Relaxed crystal structures

DyMnO3 (Pnma), relaxed in r2SCAN+U:
{"group": "Pnma", "cell": {"a": 5.83, "b": 7.379, "c": 5.264}, "sites": [["Dy", "4c", 0.0841, 0.25, 0.4814], ["Mn", "4a", 0, 0, 0], ["O", "4c", 0.4609, 0.25, 0.6152], ["O", "8d", 0.1733, 0.5546, 0.7014]]}

HoFeO3 (Pnma), relaxed in r2SCAN+U:
{"group": "Pnma", "cell": {"a": 5.587, "b": 7.601, "c": 5.25}, "sites": [["Ho", "4c", 0.0707, 0.25, 0.4795], ["Fe", "4a", 0, 0, 0], ["O", "4c", 0.4574, 0.25, 0.6166], ["O", "8d", 0.1948, 0.5597, 0.6917]]}
